Relaxed structures: Fm-3m ZrN(100) on Fm-3m TiN(100)

4 cells of ZrN(100) on 5 of TiN(100), with [01-1] along [01-3]; the film is strained by +3.3% and +3.3% in the plane and −1.0% along its normal. The learned potential PET-MAD placed the film on the substrate, for up to three pairs of terminations. DFT then relaxed up to 6 Å on each side of the interface, with the rest of the substrate held and the rest of the film rigid, and the same atoms of each slab alone.

The interface (54 N, 30 Ti and 24 Zr atoms), relaxed in r2SCAN+rVV10:
108
Lattice="2.9929 5.9858 0 -5.9858 2.9929 0 0 0 38.4" pbc="T T F"
N -5.984 2.993 6.916
N -2.991 2.993 6.916
N 0.001 2.993 6.916
N -2.991 5.985 6.916
N 0.001 5.985 6.916
Ti -1.496 1.494 7.098
Ti -4.489 4.487 7.098
Ti -1.496 4.487 7.098
Ti 1.497 4.487 7.098
Ti -1.496 7.48 7.098
N -1.497 1.495 9.079
Ti -2.995 2.991 9.1
Ti -0.002 2.991 9.1
N -4.49 4.488 9.079
N -1.497 4.488 9.079
N 1.496 4.488 9.079
Ti -2.995 5.984 9.1
Ti -0.002 5.984 9.1
Ti 2.991 5.984 9.1
N -1.497 7.481 9.079
Ti -1.499 1.496 11.18
N -2.993 2.992 11.209
N 0 2.992 11.209
Ti -4.492 4.489 11.18
Ti -1.499 4.489 11.18
Ti 1.494 4.489 11.18
N -2.993 5.984 11.209
N 0 5.985 11.209
N 2.992 5.984 11.209
Ti -1.499 7.482 11.18
Ti -0.006 0.002 13.329
N -1.497 1.497 13.296
Ti -2.99 2.996 13.329
Ti -0.001 2.992 13.326
N -4.492 4.49 13.296
N -1.497 4.488 13.296
N 1.494 4.487 13.296
Ti -2.998 5.981 13.329
Ti 0.003 5.982 13.329
N -1.498 7.481 13.262
Ti -1.48 1.536 15.423
N -2.999 3.003 15.405
Ti 1.478 4.448 15.423
Ti -4.531 4.506 15.423
Ti -1.457 4.471 15.423
N -2.989 5.974 15.404
N 0.009 5.99 15.404
N 2.981 5.98 15.405
Ti -1.498 7.482 15.36
N -0.001 2.992 15.484
Ti -3.064 3.029 17.382
Ti -2.924 5.949 17.381
Ti 2.954 5.915 17.382
Ti 0.035 6.055 17.381
N -1.498 7.482 17.407
N -1.552 1.545 17.638
N -4.54 4.434 17.637
N 1.549 4.438 17.636
N -1.447 4.542 17.637
Ti 0 2.992 17.696
N 0.002 2.989 19.971
Zr -2.17 2.041 20.08
Zr -5.038 3.809 20.081
N -2.99 4.482 20.14
Zr -0.945 5.159 20.08
N 1.501 5.981 20.14
Zr -3.812 6.927 20.081
N -1.494 7.477 20.183
N -2.249 2.227 22.301
Zr 0.003 2.988 22.327
N -5.223 3.728 22.302
N -0.757 5.239 22.301
N -3.731 6.74 22.302
Zr -1.494 7.476 22.33
Zr -2.991 4.484 22.352
Zr 1.499 5.98 22.352
Zr -2.242 2.239 24.593
N 0.003 2.987 24.593
Zr -5.235 3.735 24.593
N -2.99 4.484 24.593
Zr -0.745 5.232 24.593
N 1.499 5.98 24.593
Zr -3.738 6.728 24.593
N -1.494 7.477 24.593
N -2.242 2.239 26.861
Zr 0.003 2.987 26.861
N -5.235 3.735 26.861
Zr -2.99 4.484 26.861
N -0.745 5.232 26.861
Zr 1.499 5.98 26.861
N -3.738 6.728 26.861
Zr -1.494 7.477 26.861
Zr -2.242 2.24 29.115
Zr -5.235 3.736 29.115
Zr -0.745 5.232 29.115
Zr -3.738 6.729 29.115
N 0.004 2.986 29.152
N -2.989 4.482 29.152
N 1.501 5.979 29.152
N -1.492 7.475 29.152
Zr 0.003 2.987 31.277
Zr -2.99 4.483 31.277
Zr 1.5 5.979 31.277
Zr -1.493 7.476 31.277
N -2.239 2.238 31.445
N -5.232 3.735 31.445
N -0.743 5.231 31.445
N -3.736 6.727 31.445

The strained slab of Fm-3m ZrN(100) alone (24 N and 24 Zr atoms), relaxed in r2SCAN+rVV10:
48
Lattice="2.9929 5.9858 0 -5.9858 2.9929 0 0 0 25.6" pbc="T T F"
N 0.006 2.986 7.113
N -2.987 4.482 7.113
N 1.503 5.979 7.113
N -1.49 7.475 7.113
Zr -2.239 2.238 7.266
Zr -5.232 3.734 7.266
Zr -0.742 5.231 7.266
Zr -3.735 6.727 7.266
N -2.239 2.238 9.385
Zr 0.006 2.986 9.43
N -5.231 3.735 9.385
Zr -2.987 4.483 9.43
N -0.742 5.231 9.385
Zr 1.502 5.979 9.43
N -3.735 6.728 9.385
Zr -1.49 7.476 9.43
Zr -2.238 2.238 11.666
N 0.006 2.986 11.666
Zr -5.231 3.735 11.666
N -2.987 4.483 11.666
Zr -0.742 5.231 11.666
N 1.503 5.979 11.666
Zr -3.735 6.728 11.666
N -1.49 7.476 11.666
N -2.238 2.238 13.934
Zr 0.006 2.986 13.934
N -5.231 3.735 13.934
Zr -2.987 4.483 13.934
N -0.742 5.231 13.934
Zr 1.503 5.979 13.934
N -3.735 6.728 13.934
Zr -1.49 7.476 13.934
Zr -2.238 2.239 16.188
N 0.008 2.985 16.226
Zr -5.231 3.736 16.188
N -2.985 4.481 16.226
Zr -0.742 5.232 16.188
N 1.504 5.978 16.226
Zr -3.735 6.728 16.188
N -1.489 7.474 16.226
Zr 0.006 2.986 18.35
Zr -2.986 4.482 18.35
Zr 1.503 5.979 18.35
Zr -1.49 7.475 18.35
N -2.236 2.237 18.518
N -5.229 3.734 18.518
N -0.739 5.23 18.518
N -3.732 6.727 18.518
